Relaxed surfaces of CaMoO4 (I41/a)

Miller indices refer to the conventional cell with roughly a = 5.2 Å, c = 11.3 Å. A slab's termination, or an adsorbate's site, needn't be the most stable one. Unless it was free, the lattice is the bulk crystal's, which may come from another functional.

A (001) slab (4 Ca, 4 Mo and 16 O atoms), relaxed in r2SCAN+rVV10:
24
Lattice="5.2015 0 0 0 5.2015 0 0 0 25.4293" pbc="T T F"
O 1.153 3.031 7.548
O 4.049 4.772 7.548
Mo 0 3.901 8.533
Ca 2.601 1.3 8.561
O 4.306 2.615 9.433
O 0.896 5.187 9.433
O 1.749 2.647 10.343
O 3.452 5.156 10.343
Ca 0 1.3 11.29
Mo 2.601 3.901 11.282
O 3.847 3.103 12.256
O 1.354 4.699 12.256
O 3.847 0.502 13.173
O 1.354 2.098 13.173
Mo 2.601 1.3 14.147
Ca 0 3.901 14.14
O 1.749 0.046 15.086
O 3.452 2.555 15.086
O 4.306 0.014 15.996
O 0.896 2.586 15.996
Mo 0 1.3 16.896
Ca 2.601 3.901 16.868
O 1.153 0.43 17.881
O 4.049 2.171 17.881

A (112) slab (8 Ca, 8 Mo and 32 O atoms), relaxed in r2SCAN+rVV10:
48
Lattice="6.7441 0 0 0 7.3561 0 0 0 27.759" pbc="T T F"
O 4.869 6.598 7.546
O 1.161 6.883 8.433
O 3.348 1.338 8.643
O 0.744 2.449 8.844
Mo 1.731 0.985 9.224
Mo 5.056 6.391 9.214
Ca 5.168 2.632 9.391
Ca 1.565 4.691 9.356
O 6.015 4.866 9.397
O 3.454 5.977 9.913
O 5.741 0.51 10.021
O 3.05 3.176 10.586
O 1.729 0.662 10.996
O 5.829 3.121 11.563
O 1.263 4.95 11.657
O 5.43 6.029 12.074
Ca 6.45 0.895 12.314
Mo 3.038 2.771 12.322
Ca 3.067 6.455 12.293
Mo 6.418 4.591 12.369
O 4.041 1.324 12.551
O 1.441 2.462 13.042
O 3.689 4.2 13.153
O 1.042 6.75 13.644
O 6.429 4.284 14.115
O 3.782 6.834 14.606
O 6.03 1.216 14.717
O 3.43 2.354 15.208
Mo 4.433 0.907 15.437
Ca 1.02 2.783 15.445
Mo 1.053 6.444 15.39
Ca 4.404 4.579 15.466
O 2.041 5.005 15.685
O 6.207 6.084 16.102
O 1.642 0.557 16.196
O 5.742 3.016 16.763
O 4.421 0.502 17.173
O 1.729 3.168 17.738
O 4.016 5.057 17.846
Ca 2.302 1.046 18.368
O 1.456 6.168 18.362
Ca 5.906 6.343 18.403
Mo 5.74 2.693 18.535
Mo 2.415 4.643 18.545
O 6.726 1.229 18.915
O 4.122 2.34 19.117
O 6.309 4.151 19.326
O 2.602 4.436 20.214

A (114) slab (10 Ca, 10 Mo and 40 O atoms), relaxed in r2SCAN+rVV10:
60
Lattice="7.3561 0 0 3.678 9.2772 0 0 0 28.4076" pbc="T T F"
O 7.493 4.821 7.595
Mo 8.068 4.651 9.191
Ca 4.545 4.874 9.326
O 7.751 7.627 9.297
O 2.325 5.511 9.424
O 8.283 2.936 9.454
O 4.803 7.205 9.588
O 4.474 2.567 9.742
O 2.434 0.403 10.248
O 6.651 5.159 10.213
Ca 9.934 7.725 10.248
Mo 6.322 7.951 10.259
O 5.117 0.196 11.347
Mo 4.669 1.923 11.355
Ca 1.043 1.859 11.488
O 4.163 4.733 11.596
O 6.701 7.416 11.938
O 6.129 2.723 11.979
O 8.67 4.206 11.958
O 4.193 8.772 11.959
O 3.21 2.176 12.371
O 9.722 6.779 12.358
Ca 6.428 5.06 12.531
Mo 2.727 5.05 12.587
Mo 4.565 8.205 13.601
Ca 8.233 8.264 13.589
O 4.854 6.451 13.737
O 7.925 1.804 13.845
O 5.021 1.271 14.232
O 3.044 4.452 14.233
O 7.99 5.882 14.174
O 6.014 9.063 14.175
O 10.465 8.53 14.562
O 6.18 3.883 14.671
Ca 2.801 2.069 14.819
Mo 6.469 2.128 14.807
Mo 8.307 5.283 15.821
Ca 4.606 5.273 15.876
O 8.668 3.554 16.05
O 7.824 8.157 16.037
O 6.841 1.562 16.448
O 9.72 6.128 16.45
O 4.905 7.611 16.428
O 4.333 2.917 16.47
O 6.871 5.6 16.812
Ca 9.991 8.474 16.92
O 2.24 0.861 17.06
Mo 6.365 8.411 17.053
Mo 4.712 2.383 18.148
O 4.922 0.653 18.159
Ca 1.1 2.608 18.16
O 4.383 5.175 18.195
O 6.56 7.767 18.665
O 6.232 3.128 18.82
O 8.709 4.823 18.984
O 10.107 7.398 18.954
O 3.283 2.706 19.111
Ca 6.489 5.46 19.082
Mo 2.966 5.682 19.216
O 3.541 5.513 20.813

A (101) slab (6 Ca, 6 Mo and 24 O atoms), relaxed in r2SCAN+rVV10:
36
Lattice="5.2015 0 0 -2.6008 6.2225 0 0 0 28.0149" pbc="T T F"
O 2.836 1.932 7.394
Ca 1.361 0.152 7.801
O -0.67 4.173 7.822
O 2.007 5.086 8.31
Mo 3.871 2.73 8.574
O 0.058 1.645 8.904
O 2.656 0.342 9.642
Mo 1.315 5.325 9.899
O 3.034 3.109 10.113
O 0.477 3.925 10.613
O 2.623 5.879 10.972
Ca 1.297 1.714 11.059
Ca -1.301 4.241 12.21
O 2.664 0.038 12.312
O -0.504 2.004 12.674
O 2.102 2.813 13.031
Mo 3.91 0.6 13.434
O 2.572 5.615 13.732
O 0.029 4.357 14.282
Mo 1.292 3.149 14.581
O 3.099 0.936 14.984
O 0.504 1.744 15.34
O 2.538 3.711 15.703
Ca -1.299 5.73 15.805
Ca 3.904 2.035 16.955
O -0.022 4.092 17.043
O 2.124 6.046 17.402
O 2.168 0.64 17.902
Mo 1.286 4.647 18.116
O 2.546 3.407 18.373
O -0.058 2.104 19.111
Mo 1.331 1.019 19.441
O 0.594 4.885 19.705
Ca -1.361 3.597 20.214
O -1.93 5.798 20.193
O 2.365 1.817 20.621
